Relaxed surfaces of Ba2Sb7I (P213)

Miller indices refer to the conventional cell with roughly a = 11.3 Å. A slab's termination, or an adsorbate's site, needn't be the most stable one. Unless it was free, the lattice is the bulk crystal's, which may come from another functional.

A (110) slab (16 Ba, 8 I and 56 Sb atoms), relaxed in r2SCAN with the first 36 atoms held:
80
Lattice="11.4928 0 0 0 16.2532 0 0 0 31.3245" pbc="T T F"
Ba 6.78 12.19 12.168
Sb 1.382 1.607 12.293
Sb 4.955 15.333 12.441
Sb 9.448 15.211 12.52
Sb 8.572 1.662 13.14
Sb 0.356 4.063 13.127
Sb 2.683 5.6 13.213
Ba 4.712 2.601 13.631
I 6.822 5.585 13.631
Sb 11.137 11.687 13.631
Ba 1.694 14.586 13.631
Sb 7.097 15.634 14.183
Sb 10.142 7.575 14.25
Sb 0.791 9.316 14.55
Sb 7.791 9.237 14.673
Sb 8.81 11.772 15.167
I 4.671 12.19 15.152
Ba 4.052 8.127 15.298
Ba 9.799 4.063 16.027
I 10.417 0 16.173
Sb 3.064 0.418 16.157
Sb 2.045 2.953 16.651
Sb 6.537 2.874 16.774
Sb 4.395 4.615 17.074
Sb 1.351 12.81 17.142
Sb 5.391 0.503 17.694
I 1.076 6.605 17.694
Ba 10.459 9.589 17.694
Ba 7.441 13.857 17.694
Sb 8.429 6.59 18.112
Sb 6.102 8.127 18.197
Sb 2.825 10.528 18.184
Sb 3.702 13.232 18.804
Sb 10.702 13.11 18.883
Sb 7.128 10.583 19.031
Ba 1.034 0 19.156
Sb 3 8.501 7.864
I 9.723 8.32 8.235
Ba 9.96 11.964 8.211
Sb 2.094 11.031 8.433
Sb 6.527 11.119 8.603
Sb 4.342 12.776 8.921
Sb 1.407 4.659 8.955
Sb 5.36 8.681 9.344
I 0.727 14.579 9.639
Ba 10.48 1.386 9.843
Sb 8.381 14.736 9.964
Sb 5.992 16.213 9.992
Sb 2.854 2.354 10.054
Ba 7.426 5.936 10.18
Sb 10.768 4.976 10.698
Sb 3.686 5.062 10.668
Sb 7.149 2.396 10.846
Ba 1.095 8.179 10.937
Sb 10.137 10.805 11.249
Sb 2.907 11.645 11.201
Sb 4.429 9.424 11.907
Sb 8.643 8.645 12.018
Sb 2.897 3.545 19.307
Sb 10.176 2.766 19.418
Sb 8.653 0.545 20.123
Sb 4.39 1.385 20.076
Ba 6.841 4.01 20.388
Sb 1.403 9.794 20.479
Sb 5.021 7.214 20.626
Sb 9.432 7.128 20.657
Ba 1.68 6.254 21.145
Sb 8.6 9.836 21.271
Sb 0.245 12.23 21.332
Sb 2.635 13.707 21.36
Ba 4.733 10.804 21.482
I 6.474 13.864 21.686
Sb 11.106 3.509 21.981
Sb 7.154 7.531 22.369
Sb 10.089 15.667 22.403
Sb 0.78 1.071 22.722
Sb 7.841 1.159 22.892
Ba 4.213 0.226 23.114
I 3.976 3.87 23.089
Sb 8.747 3.689 23.46

A (111) slab (16 Ba, 8 I and 56 Sb atoms), relaxed in r2SCAN with the first 36 atoms held:
80
Lattice="16.2532 0 0 8.1266 14.0757 0 0 0 29.972" pbc="T T F"
Sb 15.064 7.153 12.096
Sb 18.78 9.469 12.096
Sb 14.916 11.529 12.096
I 8.127 4.692 12.343
Sb 13.797 0.356 12.778
Sb 1.537 1.949 12.778
Sb 9.046 11.77 12.778
Ba 14.791 3.848 13.609
Ba 21.779 10.885 13.609
Ba 12.19 13.418 13.609
Sb 7.636 0.999 14.535
Sb 11.57 6.114 14.535
Sb 5.173 6.963 14.535
Ba 16.253 9.384 14.589
Sb 5.401 2.636 14.72
Sb 11.27 3.359 14.72
Sb 7.709 8.081 14.72
I 17.774 5.57 14.827
I 12.19 9.973 14.827
I 18.795 12.608 14.827
Sb 14.591 0.244 15.437
Sb 1.042 1.317 15.437
Sb 8.746 12.514 15.437
Ba 8.127 4.692 15.997
Sb 13.852 6.716 16.238
Sb 19.765 8.638 16.238
Sb 15.143 12.797 16.238
Sb 8.679 0.885 17.25
Sb 14.646 4.247 17.229
Sb 4.554 6.117 17.25
Sb 11.147 7.073 17.25
Sb 21.506 10.561 17.229
Sb 12.608 13.344 17.229
Sb 4.567 2.055 17.318
Sb 12.19 2.927 17.318
Sb 7.623 9.093 17.318
Sb 15.786 5.525 7.967
Sb 13.645 7.273 7.98
Sb 19.385 8.181 7.98
Sb 19.829 10.909 7.967
Sb 13.145 11.718 7.967
Sb 15.729 12.698 7.98
Ba 16.253 9.384 9.457
Sb 15.083 3.332 9.688
Sb 22.079 11.396 9.688
Sb 11.597 13.423 9.688
Sb 12.731 6.728 10.551
Sb 20.314 7.662 10.551
Sb 15.714 13.762 10.551
Sb 5.239 1.222 10.705
Sb 12.576 3.926 10.705
Sb 16.805 5.488 10.677
Sb 6.565 8.928 10.705
Sb 12.604 10.854 10.677
Sb 19.351 11.809 10.677
Sb 0 0 11.401
Ba 10.493 1.299 11.948
Ba 4.006 4.339 11.948
Ba 9.881 8.437 11.948
Ba 17.901 3.856 17.91
Ba 10.642 10.72 17.91
Ba 20.217 13.575 17.91
Sb 16.253 9.384 18.359
Sb 6.932 2.492 18.731
Sb 10.629 4.757 18.731
Sb 6.819 6.827 18.731
I 0 0 19.063
Sb 16.976 6.991 19.677
Sb 13.819 9.954 19.677
Sb 17.964 11.206 19.677
Ba 13.421 6.449 20.092
Ba 20.211 8.398 20.092
Ba 15.128 13.304 20.092
Ba 8.127 4.692 21.303
I 9.02 1.385 21.989
I 4.816 5.572 21.989
I 10.544 7.119 21.989
Sb 16.785 7.795 22.339
Sb 14.612 9.717 22.339
Sb 17.363 10.639 22.339

A (210) slab (16 Ba, 8 I and 56 Sb atoms), relaxed in r2SCAN with the first 26 atoms held:
80
Lattice="11.4928 0 0 0 25.6986 0 0 0 27.0416" pbc="T T F"
Ba 1.694 20.262 11.709
Sb 4.395 9.714 11.823
Ba 1.034 4.677 12.338
Sb 8.81 17.107 12.277
Sb 8.572 23.576 12.296
I 4.671 17.508 12.394
Sb 7.097 21.081 12.564
Sb 0.356 0.159 13.043
I 1.076 11.406 13.04
Ba 4.712 24.311 13.058
Sb 10.111 7.217 13.337
Sb 8.667 4.846 13.384
Sb 8.429 11.259 13.431
Sb 2.683 1.59 13.61
Sb 4.364 5.632 13.704
Sb 2.921 8.004 13.658
I 6.822 1.443 14.002
Sb 6.102 12.69 13.998
Ba 10.459 14.237 13.983
Sb 1.351 17.466 14.478
I 10.417 21.04 14.647
Ba 6.78 8.172 14.703
Sb 2.825 14.972 14.745
Sb 3.064 21.441 14.765
Sb 10.142 3.135 15.219
Ba 7.441 18.286 15.333
Sb 9.826 17.345 7.961
Sb 8.33 15.05 8.243
Sb 8.472 21.448 8.279
I 1.288 21.376 8.495
Sb 6.131 22.942 8.755
Ba 10.654 24.154 9.125
Sb 1.476 1.951 9.241
Sb 2.93 6.028 9.543
I 9.604 5.8 9.629
Sb 2.91 25.123 9.648
Ba 6.919 18.498 9.731
Sb 9.768 13.318 10.036
Sb 7.22 25.002 10.331
Sb 11 17.396 10.505
Ba 9.847 9.253 10.721
Sb 0.522 14.793 10.715
Ba 7.501 2.904 10.751
Sb 4.97 21.391 10.785
Sb 10.796 1.715 10.943
Sb 2.057 8.27 10.87
Sb 9.45 21.132 10.868
Sb 3.718 1.852 11.029
Sb 5.27 5.668 11.025
Sb 6.513 8.19 10.969
Sb 7.563 14.895 11.079
Sb 1.485 23.761 11.625
Ba 3.609 13.535 11.655
Sb 7.231 14.787 15.416
Ba 9.355 25.013 15.387
Sb 11.017 7.181 16.016
Sb 9.465 10.997 16.012
Sb 1.816 23.653 15.963
Sb 0.766 4.659 16.072
Sb 5.05 11.135 16.098
Sb 7.804 4.579 16.171
Sb 3.703 17.416 16.174
Ba 4.101 3.597 16.32
Ba 1.754 9.945 16.291
Sb 10.716 17.157 16.257
Sb 6.268 23.755 16.327
Sb 5.253 21.152 16.537
Sb 1.474 13.546 16.711
Sb 4.022 25.23 17.005
Ba 1.173 20.05 17.311
I 3.858 7.049 17.413
Sb 8.657 13.425 17.394
Sb 8.677 6.821 17.499
Sb 7.222 10.898 17.8
Ba 4.908 14.394 17.917
Sb 0.385 15.606 18.286
I 7.034 17.172 18.546
Sb 2.725 17.1 18.763
Sb 2.583 23.498 18.799
Sb 4.08 21.203 19.08

A (221) slab (24 Ba, 12 I and 84 Sb atoms), relaxed in r2SCAN with the first 67 atoms held:
120
Lattice="16.2532 0 0 8.1266 24.3798 0 0 0 30.7114" pbc="T T F"
Sb 23.042 22.258 12.098
Sb 8.679 16.127 12.292
I 9.648 6.432 12.517
Sb 20.734 14.566 12.713
Ba 17.921 19.205 12.723
Sb 10.653 20.276 12.659
Sb 17.173 22.676 12.689
Ba 12.19 0.108 13.04
Sb 3.144 4.276 13.016
Sb 11.638 9.768 13.039
Sb 13.527 3.579 13.213
Sb 6.937 18.047 13.289
Sb 15.763 1.954 13.48
Sb 13.379 11.888 13.47
Sb 5.725 7.918 13.563
Ba 13.652 22.051 13.729
Ba 16.253 5.905 13.882
Ba 12.19 15.212 13.853
Sb 15.75 10.5 13.955
I 16.253 15.746 14.196
Sb 9.169 2.506 14.261
Sb 3.021 8.538 14.439
I 10.669 24.04 14.432
Sb 6.464 1.473 14.553
Ba 18.649 12.433 14.639
Sb 12.68 7.618 14.699
Sb 8.127 11.003 14.667
Sb 16.873 24.115 15.045
Ba 8.127 20.872 15.081
I 20.317 21.504 15.15
Sb 6.52 5.812 15.189
Sb 9.663 13.225 15.362
Sb 4.063 4.567 15.633
Ba 6.664 15.278 15.645
Sb 15.835 19.654 15.562
Sb 15.143 0.226 15.738
Sb 13.3 18.529 15.688
Sb 5.67 11.693 15.796
Sb 12.693 3.728 15.871
Sb 14.916 8.714 15.929
Sb 19.697 17.711 15.919
Sb 16.805 2.583 16.123
I 9.648 17.267 16.348
Sb 12.608 1.022 16.544
Sb 2.527 6.732 16.49
Sb 9.046 9.132 16.52
Ba 9.794 5.661 16.554
Sb 19.397 15.111 16.847
Ba 12.19 10.943 16.871
Sb 11.638 20.604 16.87
Sb 13.527 14.415 17.044
Sb 15.064 4.503 17.12
Sb 15.763 12.789 17.311
Sb 13.379 22.723 17.301
Sb 21.979 18.753 17.394
Ba 5.526 8.506 17.56
Ba 4.063 1.667 17.684
Ba 16.253 16.741 17.713
Sb 15.75 21.335 17.786
I 8.127 2.202 18.027
Sb 9.169 13.341 18.092
I 18.795 10.495 18.263
Sb 19.274 19.373 18.27
Sb 6.464 12.308 18.384
Sb 12.68 18.453 18.53
Sb 8.127 21.839 18.498
Ba 18.649 23.268 18.47
Sb 7.522 22.18 7.772
Sb 21.213 21.195 8.113
Sb 11.686 20.517 8.272
Sb 11.232 17.9 9.022
Sb 21.754 17.08 9.251
Sb 19.663 23.323 9.283
Sb 13.293 1.047 9.672
Sb 7.661 15.414 9.683
Sb 13.945 21.451 9.797
Sb 23.786 23.925 9.939
Ba 8.113 19.474 10.149
Ba 12.487 4.411 10.247
I 16.087 4.164 10.344
Sb 11.22 22.104 10.641
Sb 8.18 0.109 10.726
Sb 20.724 21.173 10.962
Ba 2.221 1.222 11.314
Sb 9.691 2.373 11.514
Sb 14.643 19.351 11.452
Sb 12.138 18.089 11.65
Sb 15.932 8.802 11.726
Sb 5.746 0.926 11.918
Sb 13.379 7.775 11.855
Sb 7.006 13.749 11.942
Sb 20.862 17.249 11.886
Ba 6.785 4.393 12.078
Sb 3.421 6.888 12.102
I 12.439 6.992 18.815
Ba 16.098 7.635 18.753
Sb 8.77 10.572 18.913
Ba 15.258 1.713 19.215
Sb 6.373 16.709 19.182
Sb 9.858 23.896 19.308
Sb 20.223 15.264 19.521
Ba 9.811 16.542 19.573
Sb 22.002 22.836 19.638
Sb 15.111 11.156 19.656
Sb 14.926 19.536 19.685
I 2.048 3.64 19.807
Sb 12.71 14.512 19.754
Sb 16.806 13.482 19.981
Sb 18.78 17.54 20.336
Sb 12.56 11.806 20.437
Sb 8.831 19.927 20.475
Ba 12.091 21.421 20.61
Sb 15.081 15.41 20.98
Ba 21.537 19.654 21.028
I 18.321 21.419 21.692
Sb 9.28 24.139 22.019
Sb 22.762 23.3 22.273
Ba 16.177 18.443 22.487
Sb 8.655 21.42 22.811
I 13.239 19.873 23.512
